Relaxed point defects in InCdAlSnN4 (I-4)

Each is one defect in a periodic cell, named by the atoms that it adds and removes. Nearby atoms may have rearranged, and its site needn't be the most stable one. Unless it was free, the lattice is the bulk crystal's, which may come from another functional.

Al in place of one N atom (Al9Cd8In8N31Sn8, charge +6), loosely relaxed in r2SCAN:
64
Lattice="-9.7322 0 0 0 -9.7322 0 -4.8661 -4.8661 9.5022" pbc="T T T"
In -4.911 -9.634 0.026
Al -2.461 -7.289 0.031
In -9.709 -4.844 0.032
Al -7.351 -2.38 0.025
In -4.913 -4.857 0.064
Al -2.444 -2.397 0.063
N -8.399 -8.422 1.041
N -1.45 -6.063 1.047
N -3.513 -8.436 1.106
N -6.321 -6.143 1.087
N -3.467 -3.608 1.081
N -8.358 -3.544 1.101
N -6.281 -1.227 1.095
N -1.403 -1.213 1.114
Sn -7.354 -9.668 2.205
Sn -2.49 -9.71 2.323
Cd -9.787 -7.256 2.334
Sn -7.323 -4.833 2.284
Cd -9.814 -2.488 2.348
Cd -4.845 -7.208 2.354
Sn -2.452 -4.853 2.373
Cd -4.872 -2.418 2.358
N -3.683 -10.737 3.646
N -10.949 -8.696 3.62
N -8.592 -5.83 3.613
N -6.011 -3.921 3.605
N -3.668 -5.885 3.691
N -10.94 -3.841 3.697
N -6.209 -8.751 3.846
N -8.451 -10.622 3.858
Al -10.082 -9.999 4.508
In -7.07 -6.851 4.581
In -2.439 -7.305 4.738
In -2.494 -2.459 4.737
Al -4.685 -9.711 4.783
Al -9.763 -4.873 4.75
Al -4.797 -4.826 4.752
In -7.292 -2.787 4.786
Al -7.202 -9.844 4.928
N -5.979 -10.868 5.801
N -10.718 -6.124 5.815
N -3.896 -3.602 5.843
N -10.808 -10.926 5.86
N -3.826 -8.508 5.858
N -5.814 -5.93 5.916
N -8.775 -3.744 5.883
Sn -9.781 -12.183 7.123
Sn -4.824 -7.258 7.136
Cd -12.218 -4.823 7.111
Sn -4.894 -12.148 7.178
Cd -12.18 -9.711 7.151
Cd -7.316 -4.853 7.21
Sn -9.911 -7.089 7.375
Cd -7.261 -9.752 7.655
N -11.036 -13.176 8.395
N -6.164 -13.141 8.429
N -8.578 -11.172 8.446
N -13.381 -11.096 8.406
N -6.089 -8.213 8.445
N -13.342 -6.231 8.42
N -11.036 -8.327 8.483
N -8.485 -6.229 8.494
Al -12.204 -12.141 9.463
In -4.913 -4.845 9.464

Al in place of one N atom (Al9Cd8In8N31Sn8, charge -2), loosely relaxed in r2SCAN:
64
Lattice="-9.7322 0 0 0 -9.7322 0 -4.8661 -4.8661 9.5022" pbc="T T T"
In -0.016 -9.707 0.021
Al -7.307 -7.271 0.008
Al -2.432 -7.337 0.023
In -9.677 -4.876 0.036
Al -7.35 -2.376 0.021
Al -2.462 -2.393 0.01
In -4.929 -9.647 0.06
N -8.326 -8.451 1.093
N -3.462 -8.454 1.094
N -6.292 -6.075 1.063
N -1.398 -6.14 1.066
N -8.312 -3.594 1.067
N -3.459 -3.616 1.066
N -6.335 -1.204 1.088
N -1.437 -1.224 1.077
Sn -2.496 -9.732 2.35
Cd -4.851 -7.231 2.333
Sn -2.441 -4.892 2.331
Cd -9.806 -2.512 2.272
Cd -4.898 -2.408 2.315
Sn -7.331 -9.704 2.409
Cd -9.711 -7.295 2.447
Sn -7.275 -4.799 2.352
N -8.591 -10.898 3.532
N -3.705 -10.778 3.647
N -10.948 -8.759 3.642
N -5.94 -8.727 3.559
N -8.535 -5.788 3.618
N -10.93 -3.885 3.624
N -3.661 -5.879 3.665
N -6.011 -3.829 3.665
Al -9.922 -10.049 4.561
Al -4.853 -9.726 4.727
In -7.118 -7.12 4.692
Al -9.734 -4.85 4.744
Al -4.811 -4.827 4.74
In -2.515 -2.525 4.674
In -7.293 -12.154 4.754
In -12.129 -7.296 4.778
N -10.895 -11.067 5.786
N -5.827 -10.946 5.819
N -3.859 -8.537 5.827
N -10.773 -5.984 5.849
N -8.712 -3.673 5.831
N -3.825 -3.698 5.841
Al -8.497 -8.747 5.876
N -5.768 -5.925 5.874
Sn -9.749 -12.162 7.11
Sn -4.82 -12.193 7.12
Cd -12.123 -9.697 7.099
Sn -4.879 -7.29 7.129
Cd -7.319 -4.889 7.142
Sn -9.744 -7.212 7.243
Cd -12.173 -4.86 7.155
Cd -7.076 -9.937 7.41
N -6.114 -13.164 8.411
N -11.012 -13.143 8.424
N -13.332 -11.132 8.405
N -13.384 -6.247 8.433
N -8.53 -11.215 8.49
N -11.077 -8.26 8.483
N -6.075 -8.279 8.501
N -8.52 -6.152 8.561
In -9.758 -9.685 9.442

Al in place of one N atom (Al9Cd8In8N31Sn8, charge +3, atomic moments summing to 0.6 μB), loosely relaxed in r2SCAN:
64
Lattice="-9.7322 0 0 0 -9.7322 0 -4.8661 -4.8661 9.5022" pbc="T T T"
Al -2.469 -7.257 0.033
In -9.726 -4.846 0.034
In -4.928 -4.823 0.056
Al -2.442 -2.382 0.062
N -8.384 -8.427 1.038
N -3.513 -8.433 1.104
N -6.317 -6.139 1.088
N -1.436 -6.079 1.09
N -8.302 -3.582 1.102
N -3.463 -3.596 1.099
N -6.269 -1.239 1.058
N -1.389 -1.202 1.118
Sn -7.319 -9.686 2.195
Sn -2.466 -9.688 2.332
Sn -7.323 -4.889 2.349
Cd -9.762 -2.471 2.331
Cd -9.761 -7.267 2.371
Cd -4.901 -7.259 2.412
Sn -2.458 -4.852 2.386
Cd -4.881 -2.411 2.37
N -3.651 -10.742 3.636
N -6.015 -3.917 3.613
N -10.941 -8.691 3.658
N -3.682 -5.89 3.692
N -8.601 -5.841 3.684
N -10.933 -3.813 3.674
N -8.432 -10.638 3.802
N -6.164 -8.787 3.761
Al -9.996 -9.932 4.58
Al -4.704 -9.72 4.736
In -12.156 -7.266 4.788
Al -4.845 -4.866 4.762
Al -9.8 -4.849 4.774
In -7.293 -2.731 4.764
In -2.492 -2.464 4.755
Al -7.239 -9.763 4.943
In -7.368 -7.062 4.896
N -5.958 -10.884 5.725
N -3.844 -8.521 5.845
N -3.916 -3.631 5.849
N -10.805 -10.929 5.853
N -10.78 -6.026 5.866
N -5.867 -5.978 5.899
N -8.769 -3.709 5.881
Sn -9.757 -12.147 7.145
Sn -4.919 -12.114 7.135
Sn -9.687 -7.274 7.123
Sn -4.862 -7.283 7.146
Cd -12.204 -4.837 7.129
Cd -12.165 -9.683 7.16
Cd -7.325 -4.845 7.224
Cd -7.391 -9.6 7.48
N -11.02 -13.154 8.406
N -6.162 -13.114 8.429
N -13.385 -11.098 8.395
N -10.974 -8.282 8.42
N -13.362 -6.254 8.426
N -8.55 -11.119 8.461
N -6.088 -8.241 8.499
N -8.496 -6.245 8.488
In -4.907 -14.569 9.45
In -9.755 -14.548 9.471
Al -12.199 -12.132 9.461
Al -12.174 -7.272 9.483

Al in place of one N atom (Al9Cd8In8N31Sn8, charge +1, atomic moments summing to 0.6 μB), loosely relaxed in r2SCAN:
64
Lattice="-9.7322 0 0 0 -9.7322 0 -4.8661 -4.8661 9.5022" pbc="T T T"
Al -2.469 -7.273 0.03
In -9.751 -4.84 0.046
Al -7.365 -2.422 0
Al -2.459 -2.394 0.028
In -4.949 -4.832 0.063
N -8.393 -8.44 1.037
N -6.293 -1.269 1.035
N -3.502 -8.474 1.075
N -6.34 -6.137 1.112
N -1.437 -6.105 1.104
N -8.364 -3.558 1.147
N -3.461 -3.603 1.092
N -1.396 -1.213 1.087
Sn -7.306 -9.701 2.184
Sn -2.428 -9.688 2.333
Cd -9.728 -7.256 2.405
Cd -4.887 -7.278 2.395
Sn -7.333 -4.855 2.367
Sn -2.452 -4.849 2.383
Cd -9.775 -2.41 2.396
Cd -4.874 -2.399 2.361
N -3.569 -10.801 3.621
N -5.973 -8.915 3.59
N -6.028 -3.864 3.63
N -10.941 -8.669 3.672
N -3.695 -5.864 3.683
N -8.586 -5.808 3.697
N -10.916 -3.834 3.679
N -8.43 -10.532 3.876
Al -4.633 -9.764 4.681
Al -9.956 -9.766 4.759
In -12.157 -7.234 4.786
Al -9.788 -4.858 4.803
Al -4.844 -4.821 4.76
In -7.317 -2.641 4.772
In -12.171 -2.479 4.771
Al -7.132 -9.609 4.888
In -7.335 -7.064 4.891
N -5.939 -10.836 5.713
N -3.837 -8.528 5.816
N -10.811 -10.939 5.873
N -10.756 -6.042 5.894
N -5.839 -5.927 5.898
N -8.769 -3.684 5.887
N -3.897 -3.611 5.855
Sn -4.938 -12.098 7.12
Sn -9.765 -7.505 7.087
Sn -4.879 -7.293 7.114
Cd -12.192 -4.853 7.132
Sn -9.761 -12.143 7.17
Cd -12.195 -9.705 7.172
Cd -7.363 -4.881 7.211
Cd -7.487 -9.535 7.428
N -11.025 -13.16 8.431
N -6.18 -13.123 8.403
N -13.412 -11.112 8.417
N -13.384 -6.264 8.412
N -8.543 -6.335 8.416
N -8.544 -11.123 8.477
N -11.084 -8.332 8.506
N -6.096 -8.256 8.479
In -9.751 -4.879 9.435
In -4.915 -4.837 9.427
Al -12.211 -12.133 9.477

Al in place of one N atom (Al9Cd8In8N31Sn8, charge +5, atomic moments summing to 0.5 μB), loosely relaxed in r2SCAN:
64
Lattice="-9.7322 0 0 0 -9.7322 0 -4.8661 -4.8661 9.5022" pbc="T T T"
Al -2.463 -7.282 0.033
In -9.712 -4.851 0.037
Al -7.327 -2.39 0.001
In -4.917 -4.857 0.066
Al -2.432 -2.397 0.067
N -8.386 -8.43 1.043
N -3.518 -8.446 1.101
N -6.319 -6.146 1.09
N -1.444 -6.074 1.068
N -8.328 -3.558 1.097
N -3.464 -3.608 1.086
N -6.27 -1.236 1.078
N -1.398 -1.21 1.12
Sn -7.335 -9.683 2.204
Sn -2.487 -9.706 2.331
Cd -9.776 -7.269 2.344
Sn -7.315 -4.851 2.311
Cd -9.791 -2.484 2.34
Cd -4.867 -7.235 2.379
Sn -2.452 -4.855 2.38
Cd -4.873 -2.419 2.361
N -3.684 -10.737 3.648
N -10.952 -8.694 3.632
N -8.599 -5.831 3.628
N -6.018 -3.907 3.615
N -3.675 -5.885 3.694
N -10.94 -3.83 3.692
N -8.444 -10.622 3.838
N -6.196 -8.757 3.808
Al -10.053 -9.971 4.536
In -7.179 -6.922 4.688
In -2.498 -2.457 4.744
Al -4.714 -9.71 4.764
In -2.441 -7.297 4.753
Al -9.769 -4.86 4.754
Al -4.82 -4.836 4.755
In -7.299 -2.732 4.768
Al -7.254 -9.759 4.954
N -6.005 -10.841 5.787
N -10.718 -6.108 5.828
N -3.91 -3.609 5.848
N -10.811 -10.929 5.856
N -3.84 -8.515 5.851
N -5.83 -5.947 5.913
N -8.768 -3.724 5.876
Sn -9.772 -12.17 7.129
Sn -4.835 -7.269 7.143
Cd -12.208 -4.834 7.114
Sn -4.914 -12.123 7.161
Cd -12.182 -9.706 7.15
Cd -7.315 -4.838 7.209
Sn -9.803 -7.184 7.282
Cd -7.32 -9.686 7.609
N -11.027 -13.175 8.393
N -6.159 -13.132 8.432
N -13.382 -11.1 8.403
N -13.344 -6.238 8.418
N -8.567 -11.161 8.454
N -11.003 -8.32 8.451
N -6.075 -8.226 8.476
N -8.472 -6.245 8.481
In -4.905 -14.575 9.464
In -9.768 -14.529 9.498
Al -12.2 -12.143 9.461

Al in place of one N atom (Al9Cd8In8N31Sn8, charge -1, atomic moments summing to 0.5 μB), loosely relaxed in r2SCAN:
64
Lattice="-9.7322 0 0 0 -9.7322 0 -4.8661 -4.8661 9.5022" pbc="T T T"
In -4.921 -9.663 0.035
In -0.012 -9.709 0.02
Al -7.304 -7.272 0.014
Al -2.425 -7.344 0.035
In -9.676 -4.881 0.042
Al -7.351 -2.378 0.022
Al -2.454 -2.402 0.005
N -8.328 -8.452 1.096
N -3.462 -8.473 1.091
N -6.297 -6.068 1.067
N -1.399 -6.135 1.078
N -8.324 -3.584 1.075
N -3.458 -3.612 1.064
N -6.326 -1.208 1.085
N -1.432 -1.228 1.078
Sn -2.506 -9.749 2.344
Cd -4.848 -7.231 2.317
Sn -2.44 -4.879 2.336
Cd -9.792 -2.494 2.292
Cd -4.896 -2.412 2.32
Sn -7.306 -9.692 2.396
Cd -9.71 -7.293 2.444
Sn -7.277 -4.79 2.353
N -8.571 -10.85 3.563
N -10.97 -8.755 3.631
N -5.925 -8.723 3.559
N -8.546 -5.775 3.608
N -10.932 -3.865 3.63
N -3.695 -10.785 3.654
N -3.67 -5.875 3.654
N -6.018 -3.823 3.669
Al -9.971 -10.056 4.517
In -7.132 -7.118 4.647
Al -4.843 -9.729 4.732
Al -9.736 -4.838 4.743
Al -4.822 -4.834 4.739
In -2.513 -2.523 4.699
In -7.284 -12.145 4.772
In -12.148 -7.284 4.769
N -10.88 -11.041 5.801
N -5.802 -10.958 5.821
N -3.853 -8.534 5.829
N -10.793 -5.973 5.834
N -8.715 -3.66 5.831
N -3.832 -3.708 5.847
Al -8.451 -8.779 5.858
N -5.792 -5.948 5.861
Sn -9.736 -12.151 7.122
Sn -4.819 -12.2 7.133
Cd -12.14 -9.699 7.116
Sn -4.878 -7.288 7.127
Cd -7.323 -4.884 7.132
Sn -9.785 -7.206 7.226
Cd -12.173 -4.856 7.16
Cd -7.063 -9.963 7.428
N -6.115 -13.175 8.415
N -11.007 -13.142 8.422
N -13.334 -11.136 8.415
N -13.385 -6.248 8.43
N -8.53 -11.226 8.52
N -11.078 -8.265 8.487
N -6.066 -8.287 8.498
N -8.516 -6.179 8.529
In -9.756 -9.687 9.449

Al in place of one Cd atom (Al9Cd7In8N32Sn8, charge +1), loosely relaxed in r2SCAN:
64
Lattice="-9.7322 0 0 0 -9.7322 0 -4.8661 -4.8661 9.5022" pbc="T T T"
In -4.866 -9.715 -0.001
In -0.005 -9.708 0.002
Al -7.338 -7.269 0.018
Al -2.393 -7.321 0.015
In -9.724 -4.883 0.006
In -4.863 -4.873 0.002
Al -7.309 -2.415 0.008
Al -2.417 -2.444 0.008
N -3.443 -8.473 1.077
N -6.29 -6.112 1.077
N -3.413 -3.658 1.093
N -8.327 -3.612 1.079
N -6.318 -1.196 1.09
N -1.405 -1.241 1.077
N -8.487 -8.303 1.247
N -1.248 -6.285 1.247
Sn -7.331 -9.685 2.387
Sn -2.391 -9.695 2.354
Al -9.73 -7.29 2.372
Cd -4.867 -7.293 2.363
Sn -7.342 -4.894 2.354
Sn -2.398 -4.905 2.389
Cd -9.733 -2.427 2.371
Cd -4.865 -2.428 2.367
N -10.74 -8.541 3.491
N -8.72 -6.045 3.496
N -6.094 -3.88 3.649
N -8.554 -10.736 3.661
N -3.635 -10.709 3.65
N -6.049 -8.699 3.661
N -3.682 -5.891 3.661
N -10.908 -3.852 3.662
Al -9.706 -9.69 4.725
Al -4.85 -9.715 4.733
In -12.143 -7.287 4.737
In -7.317 -7.3 4.736
Al -9.755 -4.9 4.727
Al -4.877 -4.875 4.733
In -12.151 -2.427 4.738
In -7.311 -2.43 4.736
N -10.734 -10.881 5.806
N -5.877 -10.909 5.798
N -8.718 -8.529 5.84
N -3.825 -8.53 5.816
N -10.749 -6.055 5.844
N -5.906 -6.055 5.818
N -8.731 -3.706 5.806
N -3.857 -3.676 5.797
Sn -9.733 -12.161 7.123
Sn -4.866 -12.16 7.094
Cd -12.155 -9.722 7.13
Cd -7.296 -9.737 7.105
Sn -9.732 -7.294 7.149
Sn -4.866 -7.295 7.122
Cd -7.31 -4.866 7.129
Cd -12.17 -4.849 7.107
N -11.015 -13.162 8.439
N -6.105 -13.178 8.398
N -8.451 -11.159 8.437
N -13.359 -11.144 8.399
N -10.983 -8.304 8.443
N -6.103 -8.338 8.425
N -13.357 -6.253 8.424
N -8.478 -6.285 8.443

Sn in place of one N atom (Al8Cd8In8N31Sn9, charge +1, atomic moments summing to 1.4 μB), loosely relaxed in r2SCAN:
64
Lattice="-9.7322 0 0 0 -9.7322 0 -4.8661 -4.8661 9.5022" pbc="T T T"
In -0.032 -9.723 0.032
Al -2.438 -7.355 0.026
Al -7.324 -7.294 0.026
Al -2.467 -2.427 0.032
In -4.944 -9.675 0.067
In -9.672 -4.896 0.077
Al -7.389 -2.401 0.07
N -8.344 -8.476 1.11
N -3.478 -8.483 1.075
N -6.318 -6.094 1.091
N -1.418 -6.145 1.077
N -8.361 -3.592 1.132
N -3.474 -3.639 1.08
N -6.332 -1.241 1.109
N -1.451 -1.241 1.098
Sn -2.543 -9.76 2.34
Cd -4.824 -7.235 2.296
Cd -9.822 -2.494 2.331
Cd -4.901 -2.44 2.346
Sn -7.318 -9.715 2.396
Cd -9.733 -7.309 2.429
Sn -2.445 -4.897 2.355
Sn -7.295 -4.808 2.368
N -5.917 -8.746 3.546
N -8.574 -10.837 3.623
N -11.005 -8.755 3.62
N -8.534 -5.845 3.644
N -3.702 -10.802 3.672
N -3.681 -5.888 3.673
N -10.928 -3.899 3.66
N -6.034 -3.853 3.686
Al -10.052 -10.085 4.467
In -6.96 -7.079 4.519
Al -4.853 -9.754 4.748
In -2.508 -2.538 4.709
In -2.452 -7.31 4.773
Al -9.732 -4.885 4.767
Al -4.819 -4.838 4.76
In -7.294 -2.464 4.784
N -10.865 -11.034 5.819
N -5.849 -10.964 5.837
N -3.876 -8.553 5.844
N -8.726 -3.696 5.847
Sn -8.457 -8.714 5.86
N -10.798 -6.027 5.857
N -5.793 -5.961 5.89
N -3.835 -3.704 5.859
Sn -9.761 -12.199 7.129
Sn -4.834 -12.217 7.147
Cd -12.179 -9.737 7.122
Sn -4.871 -7.303 7.155
Cd -12.204 -4.863 7.176
Cd -7.336 -4.909 7.151
Sn -9.926 -7.173 7.362
Cd -6.965 -10.029 7.543
N -11.023 -13.167 8.436
N -6.133 -13.195 8.415
N -13.353 -11.154 8.43
N -8.542 -11.217 8.483
N -11.135 -8.33 8.54
N -6.071 -8.288 8.519
N -13.389 -6.264 8.455
N -8.537 -6.208 8.541
In -9.772 -9.724 9.491

Sn in place of one N atom (Al8Cd8In8N31Sn9, charge +3), loosely relaxed in r2SCAN:
64
Lattice="-9.7322 0 0 0 -9.7322 0 -4.8661 -4.8661 9.5022" pbc="T T T"
Al -2.483 -7.362 0.022
In -5.037 -4.83 0.038
Al -2.456 -2.345 0.025
In -9.637 -4.85 0.073
N -1.456 -6.093 1.019
N -3.465 -3.629 1.017
N -8.38 -8.464 1.071
N -3.531 -8.523 1.052
N -6.365 -6.14 1.113
N -8.338 -3.51 1.141
N -6.309 -1.246 1.098
N -1.405 -1.189 1.088
Sn -7.323 -9.696 2.288
Sn -2.469 -9.701 2.323
Cd -9.773 -7.279 2.348
Cd -4.831 -7.252 2.298
Sn -2.451 -4.85 2.34
Sn -7.329 -4.808 2.325
Cd -4.872 -2.434 2.328
Cd -9.807 -2.41 2.361
N -3.63 -10.795 3.592
N -10.99 -8.662 3.632
N -3.695 -5.856 3.643
N -8.6 -5.834 3.624
N -6.03 -3.892 3.627
N -10.92 -3.839 3.639
N -6.052 -8.744 3.672
N -8.47 -10.529 3.922
In -7.025 -6.83 4.555
Al -10.055 -9.797 4.704
Al -4.688 -9.768 4.669
Al -4.79 -4.791 4.749
In -7.304 -2.623 4.744
In -2.466 -2.478 4.729
In -2.455 -7.237 4.759
Al -9.79 -4.869 4.762
Sn -7.3 -9.429 5.443
N -5.857 -10.961 5.672
N -3.865 -8.537 5.8
N -10.775 -6.041 5.841
N -8.76 -3.697 5.837
N -10.851 -10.953 5.861
N -5.78 -5.902 5.911
N -3.86 -3.616 5.856
Sn -9.774 -7.477 7.013
Sn -9.802 -12.197 7.119
Sn -4.901 -12.14 7.141
Sn -4.84 -7.287 7.122
Cd -12.178 -4.866 7.108
Cd -12.216 -9.707 7.15
Cd -7.373 -4.891 7.181
Cd -7.326 -9.712 8.091
N -11.03 -13.189 8.42
N -6.171 -13.163 8.393
N -13.381 -11.134 8.425
N -11.083 -8.298 8.449
N -8.548 -6.356 8.368
N -13.365 -6.245 8.406
N -8.643 -11.231 8.516
N -5.999 -8.193 8.558
In -9.785 -4.917 9.419
In -4.89 -4.845 9.443
Al -12.204 -12.176 9.486
Al -12.206 -7.242 9.495

Sn in place of one N atom (Al8Cd8In8N31Sn9, charge +5), loosely relaxed in r2SCAN:
64
Lattice="-9.7322 0 0 0 -9.7322 0 -4.8661 -4.8661 9.5022" pbc="T T T"
In -4.957 -4.872 0.046
Al -2.473 -7.351 0.053
In -9.627 -4.853 0.067
Al -2.422 -2.38 0.057
N -1.443 -6.078 1.027
N -3.457 -3.631 1.038
N -8.357 -8.465 1.053
N -3.541 -8.476 1.113
N -6.334 -6.147 1.091
N -8.302 -3.514 1.095
N -6.264 -1.236 1.077
N -1.405 -1.2 1.114
Sn -7.315 -9.705 2.259
Sn -2.515 -9.726 2.33
Cd -9.767 -7.294 2.319
Sn -7.301 -4.807 2.288
Cd -9.811 -2.492 2.319
Cd -4.862 -2.441 2.333
Cd -4.856 -7.224 2.362
Sn -2.449 -4.864 2.357
N -3.705 -10.758 3.64
N -10.97 -8.699 3.607
N -8.611 -5.81 3.567
N -6.012 -3.912 3.621
N -3.667 -5.876 3.686
N -10.95 -3.835 3.674
N -8.475 -10.661 3.797
N -6.188 -8.726 3.792
Al -10.119 -10.037 4.458
In -7.066 -6.767 4.554
Al -4.774 -9.734 4.734
In -2.447 -7.307 4.743
Al -9.763 -4.858 4.729
In -7.277 -2.658 4.74
In -2.519 -2.47 4.734
Al -4.789 -4.808 4.758
Sn -7.549 -9.459 5.357
N -10.819 -10.95 5.839
N -5.995 -10.86 5.769
N -3.863 -8.536 5.82
N -10.713 -6.109 5.8
N -8.745 -3.719 5.832
N -5.791 -5.924 5.917
N -3.907 -3.595 5.865
Sn -9.773 -12.199 7.1
Cd -12.194 -9.719 7.114
Sn -4.822 -7.28 7.131
Cd -12.205 -4.836 7.092
Sn -4.923 -12.12 7.174
Cd -7.311 -4.83 7.18
Sn -9.814 -7.169 7.262
Cd -7.234 -9.786 8.02
N -11.026 -13.186 8.379
N -6.152 -13.158 8.443
N -13.362 -11.114 8.407
N -11.007 -8.325 8.419
N -13.33 -6.24 8.396
N -8.611 -11.246 8.497
N -6.007 -8.204 8.527
N -8.464 -6.253 8.45
In -9.777 -14.54 9.486
Al -12.194 -12.171 9.464
Al -12.176 -7.235 9.483
In -4.882 -4.86 9.463

Sn in place of one N atom (Al8Cd8In8N31Sn9, charge -1), loosely relaxed in r2SCAN:
64
Lattice="-9.7322 0 0 0 -9.7322 0 -4.8661 -4.8661 9.5022" pbc="T T T"
In -0.015 -9.711 0.028
Al -7.305 -7.272 0.01
Al -2.424 -7.347 0.024
Al -7.359 -2.377 0.032
Al -2.453 -2.405 0.01
In -4.934 -9.629 0.069
In -9.657 -4.892 0.056
N -8.326 -8.452 1.098
N -3.468 -8.452 1.091
N -6.291 -6.069 1.059
N -1.395 -6.145 1.07
N -8.315 -3.59 1.077
N -3.463 -3.624 1.057
N -6.329 -1.206 1.087
N -1.444 -1.223 1.075
Sn -2.527 -9.749 2.333
Cd -4.845 -7.225 2.316
Sn -2.443 -4.896 2.327
Sn -7.27 -4.789 2.345
Cd -9.815 -2.512 2.268
Cd -4.902 -2.423 2.31
Sn -7.33 -9.71 2.404
Cd -9.714 -7.303 2.451
N -8.592 -10.902 3.526
N -3.716 -10.792 3.643
N -10.994 -8.761 3.6
N -5.935 -8.728 3.555
N -8.535 -5.786 3.607
N -10.933 -3.886 3.616
N -3.665 -5.882 3.659
N -6.013 -3.837 3.671
Al -9.966 -10.051 4.497
In -7.045 -7.071 4.598
Al -4.853 -9.738 4.733
Al -9.734 -4.843 4.736
Al -4.806 -4.83 4.744
In -2.514 -2.529 4.672
In -7.29 -12.155 4.755
In -12.14 -7.301 4.767
N -10.887 -11.064 5.771
N -5.813 -10.969 5.819
N -3.861 -8.539 5.828
N -10.811 -5.954 5.836
N -8.711 -3.674 5.828
N -3.827 -3.695 5.837
Sn -8.494 -8.726 5.876
N -5.765 -5.936 5.88
Sn -9.748 -12.163 7.104
Sn -4.816 -12.202 7.127
Cd -12.127 -9.71 7.09
Sn -4.872 -7.298 7.143
Cd -7.318 -4.889 7.137
Cd -12.198 -4.835 7.163
Sn -9.844 -7.105 7.304
Cd -6.985 -9.986 7.492
N -6.109 -13.179 8.412
N -11.012 -13.14 8.42
N -13.328 -11.137 8.405
N -13.378 -6.243 8.434
N -8.527 -11.239 8.496
N -11.093 -8.269 8.49
N -6.028 -8.275 8.545
N -8.518 -6.141 8.57
In -9.748 -9.695 9.426

Sn in place of one N atom (Al8Cd8In8N31Sn9, charge +2, atomic moments summing to 0.7 μB), loosely relaxed in r2SCAN:
64
Lattice="-9.7322 0 0 0 -9.7322 0 -4.8661 -4.8661 9.5022" pbc="T T T"
Al -2.478 -7.365 0.047
In -5.033 -4.827 0.041
Al -2.448 -2.349 0.023
In -9.641 -4.853 0.072
N -1.442 -6.102 1.04
N -3.461 -3.624 1.019
N -8.375 -8.463 1.068
N -3.523 -8.527 1.074
N -6.363 -6.136 1.106
N -8.321 -3.517 1.124
N -6.306 -1.246 1.075
N -1.397 -1.194 1.086
Sn -7.304 -9.692 2.286
Sn -2.455 -9.708 2.33
Cd -4.864 -7.268 2.333
Sn -7.315 -4.811 2.334
Sn -2.449 -4.849 2.339
Cd -4.867 -2.417 2.323
Cd -9.748 -7.277 2.371
Cd -9.78 -2.409 2.356
N -3.618 -10.796 3.598
N -6.03 -8.771 3.644
N -10.978 -8.666 3.641
N -3.691 -5.856 3.637
N -8.61 -5.779 3.608
N -6.015 -3.874 3.616
N -10.927 -3.819 3.631
N -8.487 -10.562 3.861
Al -10.048 -9.822 4.701
Al -4.709 -9.763 4.656
In -7.173 -6.888 4.679
Al -4.8 -4.801 4.741
In -7.29 -2.611 4.741
In -2.475 -2.481 4.735
In -2.452 -7.234 4.758
Al -9.793 -4.839 4.753
Sn -7.386 -9.46 5.486
N -5.828 -10.97 5.658
N -3.865 -8.533 5.793
N -10.774 -6.022 5.829
N -8.756 -3.678 5.839
N -10.859 -10.963 5.863
N -5.791 -5.892 5.895
N -3.859 -3.632 5.854
Sn -9.752 -7.457 6.992
Sn -9.787 -12.177 7.135
Sn -4.901 -12.138 7.128
Cd -12.216 -9.699 7.143
Sn -4.86 -7.282 7.104
Cd -12.176 -4.867 7.107
Cd -7.363 -4.878 7.179
Cd -7.342 -9.725 8.07
N -11.03 -13.188 8.416
N -6.165 -13.155 8.403
N -13.379 -11.135 8.418
N -11.065 -8.292 8.431
N -13.369 -6.25 8.394
N -8.537 -6.345 8.372
N -8.654 -11.254 8.577
N -5.998 -8.2 8.556
In -9.775 -4.906 9.422
In -4.883 -4.846 9.443
Al -12.202 -12.173 9.485
Al -12.2 -7.245 9.478

Sn in place of one N atom (Al8Cd8In8N31Sn9, charge +4, atomic moments summing to 0.7 μB), loosely relaxed in r2SCAN:
64
Lattice="-9.7322 0 0 0 -9.7322 0 -4.8661 -4.8661 9.5022" pbc="T T T"
In -4.991 -4.839 0.037
Al -2.478 -7.34 0.052
In -9.632 -4.851 0.054
Al -2.434 -2.345 0.062
N -1.441 -6.075 1.029
N -3.457 -3.625 1.034
N -8.361 -8.454 1.057
N -3.545 -8.467 1.112
N -6.337 -6.146 1.091
N -8.289 -3.528 1.085
N -6.274 -1.23 1.084
N -1.395 -1.187 1.123
Sn -7.32 -9.699 2.264
Sn -2.503 -9.704 2.328
Cd -9.77 -7.284 2.327
Sn -7.311 -4.827 2.3
Cd -9.792 -2.486 2.307
Cd -4.865 -2.431 2.329
Cd -4.873 -7.229 2.371
Sn -2.454 -4.859 2.354
N -3.685 -10.754 3.625
N -10.962 -8.69 3.62
N -8.629 -5.799 3.586
N -6.001 -3.928 3.605
N -3.668 -5.886 3.675
N -10.951 -3.816 3.653
N -8.483 -10.681 3.774
N -6.198 -8.732 3.806
Al -10.102 -10.026 4.472
In -7.163 -6.826 4.636
Al -4.757 -9.741 4.724
Al -9.796 -4.842 4.74
In -7.266 -2.691 4.731
In -2.522 -2.475 4.735
In -12.161 -7.283 4.768
Al -4.796 -4.834 4.754
Sn -7.504 -9.564 5.391
N -5.914 -10.942 5.714
N -10.825 -10.949 5.838
N -3.862 -8.534 5.818
N -10.758 -6.044 5.826
N -8.748 -3.709 5.835
N -5.814 -5.935 5.911
N -3.898 -3.626 5.861
Sn -9.774 -12.188 7.108
Cd -12.174 -9.691 7.129
Sn -4.828 -7.277 7.13
Sn -9.694 -7.248 7.128
Cd -12.189 -4.85 7.102
Sn -4.909 -12.135 7.161
Cd -7.326 -4.839 7.2
Cd -7.286 -9.731 8.045
N -11.025 -13.176 8.387
N -6.153 -13.148 8.441
N -13.358 -11.113 8.398
N -10.987 -8.277 8.394
N -13.344 -6.239 8.405
N -8.624 -11.233 8.515
N -6.01 -8.185 8.543
N -8.488 -6.236 8.472
In -9.781 -14.558 9.469
Al -12.193 -12.166 9.463
Al -12.16 -7.236 9.466
In -4.882 -4.852 9.462
